Relaxed structures from a DFT study of interstitial Mo inside the layer in free-standing monolayer 2H-MoSe2

They can include metastable forms and reference structures, such as a clean host or a free molecule. Learned potentials proposed many of the starting structures, and made any amorphous part.

A slab (Mo37Se72, charge -2, net moment 4 μB), relaxed in r2SCAN+rVV10:
109
Lattice="19.822 0 0 -9.911 17.1663 0 0 0 19" pbc="T T F"
Se -1.637 5.036 7.721
Se -8.018 16.09 7.72
Se 4.692 16.06 7.716
Se 6.622 1.911 7.842
Se 9.898 1.906 7.843
Se 8.27 4.775 7.846
Se 3.315 7.639 7.842
Se 6.62 7.634 7.846
Se 9.917 7.632 7.847
Se 13.217 7.639 7.843
Se -3.316 7.722 7.829
Se 0.022 7.711 7.838
Se -4.943 10.497 7.833
Se -1.655 10.512 7.832
Se 1.633 10.488 7.831
Se 4.949 10.479 7.843
Se 11.573 10.487 7.843
Se -6.532 13.293 7.829
Se -3.286 13.336 7.832
Se -0.037 13.329 7.83
Se 3.214 13.278 7.833
Se -4.873 16.189 7.838
Se -1.663 16.196 7.831
Se 1.544 16.17 7.833
Se 0.021 1.917 7.876
Se 3.333 1.9 7.852
Se 13.185 1.868 7.854
Se 16.492 1.894 7.872
Se 1.661 4.796 7.852
Se 4.968 4.774 7.851
Se 11.578 4.765 7.853
Se 14.897 4.795 7.862
Se 8.264 10.505 7.853
Se 6.56 13.344 7.855
Se 9.95 13.362 7.861
Se 8.237 16.195 7.872
Mo 18.159 0.946 9.501
Mo 11.544 2.845 9.501
Mo 1.71 2.893 9.502
Mo 4.98 2.858 9.502
Mo 8.261 2.866 9.501
Mo 14.803 2.878 9.501
Mo -1.641 3.409 9.503
Mo 3.314 5.743 9.502
Mo 6.62 5.729 9.502
Mo 9.922 5.724 9.501
Mo 13.228 5.744 9.501
Mo 0.012 5.832 9.502
Mo -3.259 5.863 9.502
Mo -4.961 8.621 9.501
Mo -1.655 8.638 9.502
Mo 1.668 8.615 9.502
Mo 4.962 8.58 9.502
Mo 8.267 8.591 9.501
Mo 11.57 8.586 9.501
Mo -6.576 11.419 9.501
Mo -3.297 11.447 9.501
Mo -0.015 11.442 9.501
Mo 3.267 11.402 9.501
Mo 6.585 11.435 9.501
Mo 9.937 11.444 9.501
Mo 4.809 14.247 9.5
Mo 8.244 14.242 9.5
Mo -8.114 14.273 9.501
Mo -4.908 14.274 9.502
Mo -1.66 14.292 9.501
Mo 1.58 14.263 9.5
Mo -9.43 16.9 9.501
Mo 6.101 16.874 9.5
Mo -6.505 17.12 9.502
Mo 3.181 17.067 9.5
Mo -3.267 17.163 9.502
Mo -0.054 17.154 9.501
Se 0.019 1.918 11.128
Se 13.185 1.868 11.146
Se 16.492 1.896 11.129
Se 11.579 4.764 11.149
Se 14.896 4.795 11.14
Se 8.264 10.505 11.149
Se 6.559 13.345 11.146
Se 9.949 13.363 11.14
Se 8.235 16.195 11.13
Se 3.333 1.9 11.153
Se 6.623 1.911 11.161
Se 9.899 1.905 11.159
Se 1.661 4.796 11.153
Se 4.968 4.775 11.153
Se 8.271 4.775 11.158
Se 3.315 7.639 11.161
Se 6.62 7.635 11.158
Se 9.917 7.632 11.155
Se 13.217 7.638 11.16
Se -3.316 7.722 11.174
Se 0.022 7.712 11.166
Se -4.943 10.497 11.17
Se -1.655 10.513 11.171
Se 1.633 10.489 11.171
Se 4.949 10.48 11.159
Se 11.572 10.487 11.16
Se -6.533 13.293 11.174
Se -3.285 13.337 11.171
Se -0.037 13.329 11.171
Se 3.214 13.279 11.168
Se -4.873 16.189 11.165
Se -1.662 16.196 11.171
Se 1.544 16.17 11.168
Se -1.637 5.037 11.283
Se -8.019 16.091 11.282
Se 4.692 16.06 11.284

A slab (Mo37Se72, charge -2), relaxed in HSE06:
109
Lattice="19.6876 0 0 -9.8438 17.05 0 0 0 19" pbc="T T F"
Se 5.969 13.084 7.435
Se 10.438 13.084 7.435
Se 4.683 10.294 7.719
Se 11.723 10.294 7.72
Se 8.203 10.489 7.717
Se 6.529 7.57 7.796
Se 9.878 7.57 7.797
Se 3.284 1.893 7.93
Se 6.565 1.888 7.927
Se 9.842 1.888 7.927
Se 13.123 1.893 7.93
Se -1.641 4.72 7.93
Se 1.617 4.721 7.908
Se 4.904 4.721 7.884
Se 8.203 4.727 7.867
Se 11.503 4.721 7.884
Se 14.79 4.721 7.908
Se 3.203 7.528 7.865
Se 13.203 7.528 7.865
Se -3.25 7.554 7.916
Se -0.031 7.554 7.915
Se -4.819 10.392 7.898
Se -1.641 10.407 7.943
Se 1.538 10.392 7.898
Se -6.389 13.259 7.906
Se 3.108 13.259 7.906
Se -0.004 1.89 7.965
Se 16.41 1.89 7.965
Se -3.237 13.26 7.96
Se -0.044 13.26 7.96
Se -8.215 16.148 7.95
Se -4.905 16.113 7.956
Se -1.64 16.101 7.968
Se 1.624 16.112 7.956
Se 4.933 16.148 7.951
Se 8.203 16.067 8.024
Mo 8.203 13.119 8.331
Mo 6.298 11.289 9.277
Mo 10.108 11.289 9.277
Mo 8.203 8.563 9.381
Mo 3.265 5.672 9.539
Mo 6.558 5.706 9.49
Mo 9.848 5.706 9.49
Mo 13.142 5.672 9.539
Mo 4.862 8.504 9.459
Mo 11.544 8.504 9.459
Mo -6.481 11.313 9.506
Mo 3.2 11.313 9.506
Mo -8.101 14.184 9.482
Mo 4.82 14.184 9.482
Mo 3.291 0.014 9.592
Mo 6.569 0.016 9.603
Mo 9.838 0.016 9.603
Mo 13.116 0.014 9.592
Mo -1.64 2.863 9.607
Mo 1.653 2.863 9.579
Mo 4.928 2.854 9.564
Mo 8.203 2.862 9.556
Mo 11.479 2.854 9.565
Mo 14.753 2.863 9.579
Mo -3.275 5.676 9.576
Mo -0.006 5.676 9.576
Mo -4.886 8.502 9.551
Mo -1.641 8.507 9.586
Mo 1.605 8.502 9.551
Mo -3.253 11.353 9.6
Mo -0.028 11.353 9.601
Mo -4.859 14.209 9.605
Mo -1.641 14.208 9.628
Mo 1.578 14.209 9.605
Mo -0.006 0.042 9.656
Mo 16.413 0.043 9.656
Mo 8.203 14.527 9.968
Se 8.203 10.55 10.873
Se 6.592 7.65 11.078
Se 9.815 7.65 11.078
Se 4.892 10.387 11.12
Se 11.514 10.387 11.12
Se 6.459 13.148 11.07
Se 9.947 13.148 11.07
Se 3.295 1.915 11.23
Se 6.57 1.934 11.225
Se 9.836 1.934 11.225
Se 13.112 1.915 11.23
Se -1.64 4.752 11.243
Se 1.654 4.752 11.221
Se 4.944 4.777 11.178
Se 8.203 4.798 11.156
Se 11.462 4.777 11.178
Se 14.753 4.752 11.221
Se -3.283 7.562 11.229
Se 0.002 7.562 11.229
Se 3.289 7.573 11.168
Se 13.118 7.573 11.168
Se -4.911 10.388 11.214
Se 1.63 10.388 11.214
Se -6.538 13.222 11.179
Se 3.256 13.222 11.179
Se -8.181 16.046 11.209
Se 4.9 16.046 11.209
Se -4.918 16.116 11.25
Se 1.637 16.116 11.25
Se 0.033 1.957 11.256
Se 16.374 1.957 11.256
Se -1.641 10.39 11.256
Se -3.269 13.243 11.275
Se -0.012 13.243 11.275
Se -1.641 16.125 11.262
Se 8.203 16.459 11.565

A slab (Mo37Se72), relaxed in r2SCAN+rVV10:
109
Lattice="19.822 0 0 -9.911 17.1663 0 0 0 19" pbc="T T F"
Se 0.359 2.115 6.758
Mo -0.654 1.529 8.698
Se 3.204 1.885 8.829
Se 6.569 1.901 8.801
Se 9.904 1.912 8.792
Se 13.241 1.93 8.809
Se 16.592 1.901 8.776
Se 1.584 4.693 8.828
Se 4.919 4.747 8.793
Se 8.245 4.764 8.791
Se 11.567 4.778 8.803
Se 14.889 4.789 8.843
Se -3.297 7.621 8.848
Se -0.008 7.617 8.834
Se 3.279 7.6 8.801
Se 6.597 7.619 8.791
Se 9.912 7.63 8.804
Se 13.221 7.633 8.828
Se -4.953 10.492 8.834
Se -1.653 10.488 8.825
Se 1.65 10.487 8.802
Se 4.956 10.482 8.792
Se 8.27 10.49 8.803
Se 11.569 10.493 8.828
Se -6.612 13.361 8.849
Se -3.306 13.352 8.825
Se 0.004 13.354 8.804
Se 3.318 13.357 8.793
Se 6.64 13.363 8.809
Se 9.94 13.361 8.844
Se -4.97 16.211 8.834
Se -1.656 16.213 8.803
Se 1.664 16.223 8.793
Se 4.977 16.225 8.807
Se 8.29 16.279 8.776
Se -1.643 4.756 8.887
Se -8.266 16.225 8.888
Mo 9.916 0.005 10.449
Mo 8.241 2.858 10.447
Mo 6.586 5.71 10.445
Mo 4.944 8.568 10.447
Mo 3.311 11.446 10.448
Mo 1.666 14.313 10.45
Mo 6.607 0.001 10.466
Mo 13.229 0.012 10.452
Mo 16.538 0.011 10.481
Mo 1.512 2.78 10.474
Mo 4.913 2.854 10.462
Mo 11.56 2.866 10.451
Mo 14.895 2.872 10.485
Mo -3.301 5.732 10.531
Mo -0.003 5.721 10.509
Mo 3.277 5.688 10.461
Mo 9.9 5.718 10.454
Mo 13.211 5.722 10.481
Mo -4.955 8.587 10.493
Mo -1.647 8.591 10.495
Mo 1.652 8.582 10.465
Mo 8.25 8.575 10.454
Mo 11.557 8.579 10.477
Mo -6.604 11.443 10.493
Mo -3.296 11.448 10.486
Mo 0.009 11.45 10.466
Mo 6.61 11.439 10.451
Mo 9.909 11.441 10.481
Mo -8.249 14.303 10.532
Mo -4.947 14.305 10.495
Mo -1.642 14.31 10.466
Mo 4.973 14.311 10.452
Mo 8.283 14.324 10.486
Mo -6.609 17.164 10.51
Mo 18.129 2.909 10.623
Mo 9.932 17.106 10.623
Se 3.245 1.925 12.123
Se 6.585 1.914 12.111
Se 9.901 1.912 12.103
Se 13.211 1.92 12.112
Se 1.638 4.709 12.123
Se 4.936 4.757 12.111
Se 8.239 4.762 12.104
Se 11.544 4.763 12.118
Se 0.018 7.647 12.146
Se 3.298 7.607 12.111
Se 6.592 7.615 12.104
Se 9.893 7.619 12.118
Se 13.204 7.627 12.14
Se -4.949 10.494 12.148
Se -1.635 10.506 12.14
Se 1.667 10.497 12.116
Se 4.954 10.479 12.103
Se 8.245 10.476 12.118
Se 11.556 10.482 12.14
Se 6.616 13.342 12.112
Se -3.282 13.358 12.14
Se 0.02 13.363 12.116
Se 3.317 13.354 12.104
Se -4.932 16.219 12.146
Se -1.639 16.223 12.116
Se 1.661 16.223 12.104
Se 4.955 16.212 12.111
Se -0.04 1.884 12.231
Se 16.474 1.889 12.193
Se -1.637 4.85 12.242
Se 14.852 4.763 12.154
Se -3.304 7.656 12.162
Se -6.584 13.337 12.163
Se 9.899 13.341 12.154
Se -8.181 16.185 12.242
Se 8.221 16.183 12.194

A slab (Mo37Se72), relaxed in HSE06:
109
Lattice="19.6876 0 0 -9.8438 17.05 0 0 0 19" pbc="T T F"
Se 0.343 2.092 6.758
Mo -0.645 1.522 8.701
Se 3.185 1.869 8.842
Se 6.527 1.888 8.823
Se 9.836 1.899 8.816
Se 13.148 1.918 8.829
Se 16.476 1.889 8.789
Se 1.571 4.665 8.842
Se 4.889 4.716 8.811
Se 8.191 4.732 8.814
Se 11.487 4.746 8.826
Se 3.258 7.55 8.822
Se 6.553 7.568 8.814
Se 9.845 7.578 8.828
Se 13.13 7.582 8.85
Se -1.641 10.418 8.846
Se 1.64 10.417 8.825
Se 4.923 10.41 8.816
Se 8.213 10.417 8.826
Se 11.491 10.421 8.85
Se -3.282 13.261 8.847
Se 0.005 13.264 8.828
Se 3.296 13.266 8.816
Se 6.594 13.269 8.829
Se -1.643 16.103 8.826
Se 1.652 16.112 8.816
Se 4.944 16.115 8.826
Se 8.233 16.165 8.79
Se -1.636 4.732 8.901
Se 14.786 4.76 8.861
Se -3.276 7.573 8.868
Se -0.008 7.569 8.853
Se -4.919 10.421 8.855
Se -6.564 13.268 8.868
Se 9.876 13.266 8.861
Se -8.204 16.108 8.902
Se -4.933 16.1 8.853
Mo 6.563 0 10.48
Mo 9.85 0.005 10.465
Mo 13.141 0.012 10.465
Mo 16.43 0.013 10.487
Mo 1.501 2.76 10.474
Mo 4.879 2.836 10.472
Mo 8.185 2.839 10.463
Mo 11.481 2.848 10.467
Mo 14.794 2.855 10.494
Mo 3.255 5.649 10.471
Mo -3.281 5.696 10.541
Mo -0.004 5.684 10.518
Mo 6.543 5.672 10.461
Mo 9.833 5.68 10.471
Mo 13.121 5.683 10.494
Mo -4.921 8.529 10.507
Mo -1.636 8.533 10.508
Mo 1.641 8.525 10.48
Mo 4.911 8.51 10.463
Mo 8.195 8.517 10.471
Mo 11.479 8.521 10.492
Mo -6.558 11.364 10.507
Mo -3.274 11.37 10.5
Mo 0.01 11.373 10.482
Mo 3.289 11.369 10.465
Mo 6.567 11.361 10.467
Mo 9.842 11.363 10.495
Mo -8.192 14.201 10.541
Mo -4.912 14.207 10.508
Mo -1.63 14.213 10.482
Mo 1.656 14.217 10.467
Mo 4.941 14.215 10.465
Mo 8.229 14.226 10.495
Mo -6.564 17.046 10.518
Mo 18.003 2.892 10.622
Mo 9.866 16.986 10.623
Se 3.217 1.913 12.121
Se 6.538 1.901 12.117
Se 9.834 1.899 12.112
Se 13.124 1.908 12.117
Se 1.625 4.671 12.121
Se 4.901 4.724 12.116
Se 8.183 4.73 12.113
Se 11.466 4.731 12.127
Se 3.275 7.553 12.117
Se 6.548 7.563 12.113
Se 9.827 7.568 12.127
Se 13.115 7.576 12.147
Se -1.624 10.434 12.147
Se 1.656 10.425 12.125
Se 4.922 10.408 12.112
Se 8.19 10.406 12.127
Se 11.478 10.411 12.147
Se -3.26 13.267 12.147
Se 0.02 13.272 12.126
Se 3.297 13.265 12.113
Se 6.574 13.254 12.117
Se -1.628 16.113 12.125
Se 1.652 16.114 12.113
Se 4.927 16.106 12.115
Se -0.041 1.871 12.22
Se 16.364 1.879 12.194
Se 14.751 4.73 12.157
Se -1.626 4.815 12.241
Se -3.281 7.604 12.168
Se 0.017 7.593 12.151
Se -4.915 10.423 12.155
Se -6.539 13.247 12.168
Se 9.832 13.251 12.157
Se -8.128 16.076 12.242
Se -4.9 16.109 12.151
Se 8.169 16.074 12.194

A slab (Mo37Se72, charge +1, net moment 1 μB), relaxed in HSE06:
109
Lattice="19.6876 0 0 -9.8438 17.05 0 0 0 19" pbc="T T F"
Se -1.648 4.991 7.737
Se -7.967 15.968 7.707
Se 4.7 15.986 7.738
Se 6.582 1.9 7.847
Se 9.833 1.901 7.846
Se 8.206 4.743 7.846
Se 3.295 7.593 7.845
Se 6.57 7.576 7.848
Se 9.841 7.575 7.846
Se 13.116 7.588 7.846
Se -3.301 7.652 7.844
Se 0.023 7.654 7.843
Se -4.909 10.422 7.837
Se -1.638 10.44 7.841
Se 1.635 10.425 7.839
Se 4.918 10.404 7.845
Se 11.491 10.403 7.847
Se -6.504 13.2 7.844
Se 3.229 13.207 7.843
Se -3.262 13.252 7.842
Se -0.014 13.253 7.841
Se -4.838 16.087 7.844
Se -1.634 16.094 7.838
Se 1.569 16.087 7.845
Se 3.315 1.89 7.854
Se 13.1 1.893 7.856
Se 16.4 1.902 7.882
Se -0.004 2.002 7.869
Se 4.933 4.743 7.854
Se 11.477 4.742 7.853
Se 1.654 4.776 7.86
Se 14.757 4.762 7.856
Se 8.205 10.409 7.854
Se 6.537 13.233 7.86
Se 9.867 13.237 7.855
Se 8.112 16.055 7.87
Mo 6.607 0 9.501
Mo 9.812 0.001 9.501
Mo 18.115 0.91 9.503
Mo 4.943 2.838 9.501
Mo 11.469 2.84 9.501
Mo 1.711 2.879 9.501
Mo 8.207 2.853 9.501
Mo 14.715 2.873 9.501
Mo -1.624 3.337 9.5
Mo 3.293 5.711 9.501
Mo 6.571 5.688 9.501
Mo 9.84 5.688 9.501
Mo 13.121 5.701 9.501
Mo -3.288 5.774 9.5
Mo -0.002 5.782 9.501
Mo 4.93 8.523 9.501
Mo 8.206 8.518 9.501
Mo 11.479 8.519 9.501
Mo -4.937 8.555 9.501
Mo -1.637 8.567 9.501
Mo 1.66 8.557 9.501
Mo -6.538 11.331 9.501
Mo 3.266 11.338 9.501
Mo 6.547 11.346 9.502
Mo -3.274 11.369 9.501
Mo -0.002 11.371 9.501
Mo 9.86 11.353 9.501
Mo -8.122 14.147 9.501
Mo 8.208 14.132 9.502
Mo -4.884 14.189 9.501
Mo -1.637 14.205 9.501
Mo 1.608 14.188 9.501
Mo 4.839 14.164 9.502
Mo -9.336 16.757 9.499
Mo 6.144 16.791 9.502
Mo -6.468 17.014 9.501
Mo 3.202 17.015 9.501
Se 3.315 1.889 11.148
Se 13.1 1.893 11.147
Se 16.399 1.902 11.122
Se -0.005 2.004 11.135
Se 4.933 4.743 11.149
Se 11.478 4.743 11.149
Se 1.654 4.776 11.143
Se 14.757 4.763 11.146
Se 8.205 10.409 11.149
Se 6.537 13.233 11.143
Se 9.868 13.237 11.148
Se 8.109 16.055 11.135
Se 6.582 1.9 11.156
Se 9.833 1.901 11.156
Se 8.206 4.743 11.156
Se 3.295 7.593 11.158
Se 6.57 7.576 11.155
Se 9.841 7.575 11.156
Se 13.116 7.588 11.156
Se -3.301 7.651 11.157
Se 0.023 7.654 11.159
Se -4.909 10.422 11.164
Se -1.638 10.44 11.161
Se 1.635 10.425 11.163
Se 4.918 10.404 11.158
Se 11.491 10.403 11.156
Se -6.504 13.2 11.157
Se 3.229 13.207 11.159
Se -3.262 13.252 11.159
Se -0.014 13.252 11.161
Se -4.838 16.087 11.157
Se -1.635 16.094 11.164
Se 1.569 16.087 11.158
Se -1.648 4.99 11.263
Se -7.969 15.969 11.293
Se 4.7 15.986 11.265

A slab (Mo37Se72, charge -1, net moment 1 μB), relaxed in HSE06:
109
Lattice="19.6876 0 0 -9.8438 17.05 0 0 0 19" pbc="T T F"
Se 5.898 13.098 7.468
Se 10.509 13.098 7.468
Se 8.203 10.565 7.745
Se 6.538 7.593 7.84
Se 9.868 7.593 7.84
Se 4.687 10.314 7.784
Se 11.719 10.314 7.785
Se 1.621 4.713 7.944
Se 4.911 4.73 7.925
Se 8.203 4.737 7.908
Se 11.495 4.73 7.925
Se 14.786 4.713 7.944
Se 3.209 7.536 7.912
Se 13.197 7.536 7.912
Se 0.001 1.855 7.988
Se 3.298 1.894 7.965
Se 6.57 1.893 7.973
Se 9.836 1.893 7.973
Se 13.109 1.894 7.964
Se 16.405 1.855 7.988
Se -1.641 4.703 7.962
Se -3.252 7.549 7.962
Se -0.029 7.549 7.962
Se -4.814 10.394 7.953
Se -1.641 10.405 8.001
Se 1.533 10.394 7.953
Se -6.356 13.266 7.966
Se -3.228 13.26 8.022
Se -0.053 13.26 8.022
Se 3.075 13.266 7.966
Se 8.203 15.963 8.024
Se -8.177 16.136 7.97
Se -4.885 16.112 8.006
Se -1.641 16.103 8.026
Se 1.604 16.112 8.006
Se 4.896 16.136 7.97
Mo 8.203 13.19 8.117
Mo 6.298 11.359 9.323
Mo 10.109 11.359 9.324
Mo 8.203 8.605 9.425
Mo 6.565 5.723 9.532
Mo 9.842 5.723 9.532
Mo 4.877 8.512 9.506
Mo 11.529 8.512 9.507
Mo -8.082 14.198 9.533
Mo 4.801 14.198 9.533
Mo 3.303 0.016 9.631
Mo 13.104 0.016 9.631
Mo 1.654 2.843 9.607
Mo 14.752 2.843 9.607
Mo 18.047 2.826 9.624
Mo 4.933 2.862 9.606
Mo 8.203 2.874 9.602
Mo 11.473 2.862 9.606
Mo -0.006 5.659 9.611
Mo 3.268 5.672 9.578
Mo 13.138 5.672 9.578
Mo 16.413 5.659 9.611
Mo -4.888 8.501 9.6
Mo -1.641 8.498 9.635
Mo 1.607 8.501 9.6
Mo -6.473 11.321 9.563
Mo 3.192 11.321 9.563
Mo 6.573 0.026 9.657
Mo 9.833 0.026 9.657
Mo -3.252 11.35 9.661
Mo -0.029 11.35 9.661
Mo -4.844 14.216 9.668
Mo -1.641 14.211 9.692
Mo 1.563 14.216 9.668
Mo 6.556 17.027 9.659
Mo 9.851 17.027 9.659
Mo 8.203 14.396 9.964
Se 8.203 10.605 10.915
Se 6.605 7.671 11.123
Se 9.801 7.671 11.123
Se 4.948 4.786 11.22
Se 8.203 4.812 11.202
Se 11.458 4.786 11.22
Se 3.295 7.572 11.212
Se 13.111 7.572 11.212
Se 4.902 10.401 11.156
Se 11.504 10.401 11.157
Se -6.521 13.228 11.237
Se 3.24 13.228 11.237
Se 6.43 13.172 11.156
Se 9.977 13.172 11.157
Se -8.171 16.058 11.249
Se 4.89 16.058 11.249
Se 0.026 1.903 11.265
Se 3.296 1.918 11.267
Se 6.571 1.949 11.274
Se 9.835 1.949 11.274
Se 13.11 1.918 11.267
Se 16.38 1.903 11.265
Se -1.641 4.715 11.269
Se 1.652 4.733 11.253
Se 14.754 4.733 11.253
Se -3.284 7.543 11.272
Se 0.003 7.543 11.272
Se -4.91 10.38 11.272
Se -1.641 10.377 11.313
Se 1.629 10.38 11.272
Se -3.263 13.241 11.34
Se -0.018 13.241 11.34
Se -4.912 16.129 11.305
Se -1.641 16.135 11.321
Se 1.631 16.129 11.305
Se 8.203 16.366 11.532

A slab (Mo37Se72, charge -1, net moment 1 μB), relaxed in HSE06:
109
Lattice="19.6876 0 0 -9.8438 17.05 0 0 0 19" pbc="T T F"
Se -7.841 15.93 7.633
Se 7.818 15.908 7.609
Se 0.007 2.191 7.692
Se 6.582 1.901 7.847
Se 13.108 1.9 7.846
Se 8.209 4.743 7.849
Se 11.482 4.742 7.85
Se -3.283 7.589 7.844
Se 0 7.592 7.845
Se 3.283 7.59 7.844
Se -4.902 10.402 7.845
Se -1.634 10.412 7.845
Se 1.632 10.411 7.845
Se 4.899 10.399 7.845
Se -3.249 13.24 7.841
Se -0.002 13.246 7.845
Se 3.244 13.237 7.84
Se -1.615 16.09 7.841
Se 1.612 16.089 7.841
Se 3.3 1.899 7.876
Se 9.845 1.897 7.851
Se 16.397 1.892 7.88
Se 4.934 4.744 7.851
Se 14.758 4.74 7.852
Se -1.663 4.791 7.85
Se 1.668 4.792 7.851
Se 6.566 7.581 7.852
Se 9.845 7.582 7.851
Se 13.123 7.58 7.851
Se 8.204 10.419 7.85
Se 11.484 10.421 7.851
Se -6.501 13.2 7.851
Se 6.496 13.193 7.854
Se 9.843 13.29 7.895
Se -4.825 16.091 7.857
Se 4.82 16.087 7.859
Mo 9.82 16.946 8.406
Mo 6.624 0 9.499
Mo 13.061 0 9.499
Mo 4.946 2.848 9.499
Mo 8.212 2.85 9.5
Mo 11.479 2.849 9.5
Mo 14.746 2.844 9.5
Mo -1.659 2.915 9.5
Mo 1.67 2.913 9.5
Mo -3.295 5.713 9.5
Mo 0.001 5.716 9.5
Mo 3.299 5.716 9.5
Mo 6.572 5.689 9.5
Mo 9.845 5.689 9.5
Mo 13.119 5.688 9.5
Mo -4.916 8.522 9.5
Mo -1.64 8.529 9.5
Mo 1.639 8.529 9.5
Mo 4.916 8.521 9.5
Mo 8.205 8.527 9.5
Mo 11.484 8.527 9.5
Mo -6.533 11.331 9.5
Mo 6.532 11.325 9.501
Mo -3.264 11.354 9.5
Mo -0.002 11.357 9.5
Mo 3.261 11.352 9.5
Mo 9.842 11.367 9.501
Mo -8.102 14.179 9.501
Mo -4.865 14.176 9.5
Mo -1.626 14.196 9.499
Mo 1.622 14.194 9.5
Mo 4.858 14.171 9.5
Mo 8.099 14.181 9.501
Mo -6.47 17.025 9.499
Mo -0.001 17.043 9.499
Mo 6.475 17.01 9.499
Mo 9.819 16.94 10.589
Se 3.299 1.898 11.123
Se 9.845 1.897 11.148
Se 16.397 1.891 11.119
Se 4.934 4.743 11.149
Se 14.758 4.74 11.148
Se 1.667 4.791 11.149
Se 6.566 7.58 11.149
Se 9.845 7.582 11.15
Se 13.123 7.58 11.149
Se 11.484 10.421 11.15
Se -6.5 13.2 11.149
Se 6.495 13.193 11.147
Se 9.843 13.29 11.108
Se -4.826 16.092 11.141
Se 4.82 16.088 11.139
Se 6.582 1.9 11.152
Se 13.108 1.899 11.152
Se 8.209 4.742 11.15
Se 11.482 4.742 11.15
Se -1.663 4.79 11.15
Se -3.283 7.589 11.156
Se 0 7.592 11.156
Se 3.283 7.59 11.157
Se -4.902 10.402 11.156
Se -1.634 10.412 11.155
Se 1.631 10.412 11.155
Se 4.899 10.399 11.156
Se 8.203 10.418 11.151
Se -3.249 13.24 11.159
Se -0.002 13.246 11.154
Se 3.244 13.237 11.16
Se -1.615 16.091 11.158
Se 1.612 16.09 11.158
Se 0.007 2.187 11.308
Se -7.84 15.931 11.366
Se 7.816 15.909 11.391

A slab (Mo37Se72, charge -2), relaxed in HSE06:
109
Lattice="19.6876 0 0 -9.8438 17.05 0 0 0 19" pbc="T T F"
Se 16.138 1.741 7.837
Se 12.881 1.783 7.759
Se 3.349 1.868 7.839
Se 6.562 1.886 7.84
Se 9.747 1.86 7.834
Se 8.213 4.742 7.85
Se 0.011 7.651 7.839
Se -3.271 7.8 7.759
Se 1.632 10.425 7.84
Se 4.931 10.427 7.849
Se -4.928 10.464 7.842
Se -1.63 10.489 7.838
Se -6.529 13.236 7.842
Se 3.203 13.197 7.834
Se -3.281 13.263 7.834
Se -0.041 13.251 7.828
Se 4.703 15.949 7.757
Se -8.007 16.002 7.759
Se -4.858 16.079 7.838
Se -1.672 16.074 7.829
Se 0.139 1.867 7.885
Se 4.948 4.74 7.856
Se 11.506 4.709 7.87
Se 14.891 4.691 7.929
Se 1.682 4.761 7.856
Se -1.596 4.872 7.886
Se 3.297 7.6 7.856
Se 6.579 7.588 7.851
Se 9.86 7.574 7.856
Se 13.149 7.566 7.855
Se 8.207 10.436 7.856
Se 11.483 10.419 7.852
Se 6.55 13.294 7.869
Se 9.845 13.288 7.854
Se 1.53 16.04 7.853
Se 8.225 16.234 7.929
Mo 18.02 1.302 9.5
Mo 14.368 2.629 9.501
Mo 4.958 2.823 9.5
Mo 8.17 2.838 9.5
Mo 11.369 2.755 9.5
Mo 1.784 2.872 9.5
Mo 16.7 3.59 9.501
Mo 3.315 5.704 9.5
Mo 6.586 5.694 9.5
Mo 9.856 5.674 9.5
Mo 13.164 5.678 9.5
Mo 0.097 5.794 9.5
Mo -3.198 6.098 9.5
Mo 4.942 8.542 9.5
Mo 8.217 8.534 9.5
Mo 11.502 8.524 9.5
Mo -4.907 8.597 9.5
Mo -1.643 8.635 9.5
Mo 1.642 8.567 9.5
Mo 3.261 11.342 9.5
Mo -6.559 11.37 9.5
Mo -3.279 11.401 9.5
Mo -0.001 11.394 9.5
Mo 6.56 11.383 9.5
Mo 9.851 11.384 9.5
Mo -8.136 14.186 9.5
Mo -4.892 14.195 9.5
Mo -1.66 14.198 9.5
Mo 1.569 14.15 9.5
Mo 4.791 14.153 9.5
Mo 8.217 14.245 9.5
Mo 6.178 16.813 9.5
Mo -9.445 16.917 9.5
Mo -6.47 16.994 9.5
Mo -3.259 17.037 9.5
Mo -0.088 17.019 9.5
Mo 3.155 16.978 9.5
Se 0.139 1.866 11.115
Se 4.948 4.74 11.144
Se 11.506 4.709 11.13
Se 14.891 4.691 11.072
Se 1.682 4.761 11.144
Se -1.596 4.873 11.115
Se 3.297 7.6 11.144
Se 6.579 7.589 11.149
Se 9.86 7.575 11.144
Se 13.149 7.567 11.145
Se 8.207 10.436 11.144
Se 11.483 10.42 11.148
Se 6.55 13.294 11.131
Se 9.845 13.288 11.145
Se 1.529 16.04 11.146
Se 8.225 16.234 11.071
Se 16.138 1.74 11.164
Se 12.881 1.783 11.242
Se 3.349 1.868 11.161
Se 6.562 1.886 11.16
Se 9.747 1.859 11.166
Se 8.213 4.742 11.15
Se 0.011 7.652 11.161
Se -3.271 7.801 11.241
Se 1.632 10.425 11.16
Se 4.931 10.427 11.15
Se -4.928 10.464 11.157
Se -1.63 10.489 11.161
Se -6.529 13.236 11.157
Se 3.203 13.197 11.165
Se -3.281 13.263 11.165
Se -0.041 13.251 11.171
Se 4.703 15.949 11.243
Se -8.007 16.002 11.241
Se -4.858 16.079 11.162
Se -1.672 16.074 11.171
